Computed properties of Zr4ZnSn (I422)

Zr4ZnSn was built from Zr4AlSn (I422; itself a constructed crystal) by replacing Al by Zn.

Method
We optimised the atoms and lattice with plane-wave r2SCAN in our DFT code, keeping the symmetry. For comparison we relaxed it with PBEsol (our DFT code).

Computing times, on virtual CPUs of a shared AMD EPYC server
Method | k-points | One run
r2SCAN (our DFT code) | 8×8×8 | 62 s on 1 CPU
PBEsol (our DFT code) | 8×8×8 | 39 s on 1 CPU
mBEEF (VASP) | 8×8×8 | not given
SCAN (VASP) | 8×8×8 | not given
HSE06 (our DFT code) | 7×7×7 | 64 s on 6 CPUs
One run is the wall time to compute the 6-atom cell from scratch, at fixed geometry with those k-points, plus any analysis of its bands, orbitals and charges, which differs between methods.

The plasma energy is the unscreened one, from the bands' slopes on the Fermi surface, which was sampled on a fine grid of its own, and not on the k-mesh. It is not the plasmon's energy, which is shifted by transitions between bands. Among metals that have been measured, Drude fits to optical data mostly come within 10% of such values for simple and noble metals. They are up to about 40% lower for transition metals and their compounds, and lower still for strongly correlated ones. The mean over directions is a root mean square, and can be far from the value in any one direction: here the values in the basal plane and along c differ by a factor of up to 1.7. The resistivity is only the part that phonons cause in a perfect, ordered crystal, by the Boltzmann equation with harmonic phonons and no thermal expansion. In tests, half of 74 compounds measured 1.1 to 2 times r2SCAN's value, or 1.2 to 2.1 times PBEsol's, in part from their defects. A quarter measured more, carbides often several times as much, and a few about a third less than was computed. With a mean free path under about 3 nm a real metal's resistivity begins to saturate. That is left out, and may be why PBEsol puts titanium's and vanadium's about 25% high. Vanadium's is 60% high in r2SCAN, which makes its coupling too strong. The mean over directions is the inverse of the mean conductivity, and is near a polycrystal's value.

Structure
data_Zr4ZnSn
_symmetry_space_group_name_H-M 'I422'
_symmetry_Int_Tables_number 97
_cell_length_a 6.853
_cell_length_b 6.853
_cell_length_c 5.518
_cell_angle_alpha 90
_cell_angle_beta 90
_cell_angle_gamma 90
loop_
_atom_site_label
_atom_site_fract_x
_atom_site_fract_y
_atom_site_fract_z
Zn1 0 0 0
Zr1 0.3498 0.1502 0.25
Sn1 0 0 0.5

Properties
Property | r2SCAN | PBEsol
Formation energy (eV/atom) | −0.358 | −0.342
Volume per atom (Å³) | 21.60 | 20.90
Resistivity from phonons at 300 K (mean over directions), in μΩ cm | 61.1 | 59.8
Drude plasma energy (mean over directions), in eV | 3.14 | 3.14

It has no band gap in r2SCAN, and the states at the Fermi level are mainly Zr d. It has none in HSE06 either.

Stability
At 0 K, r2SCAN finds no imaginary vibration in a supercell of 48 atoms.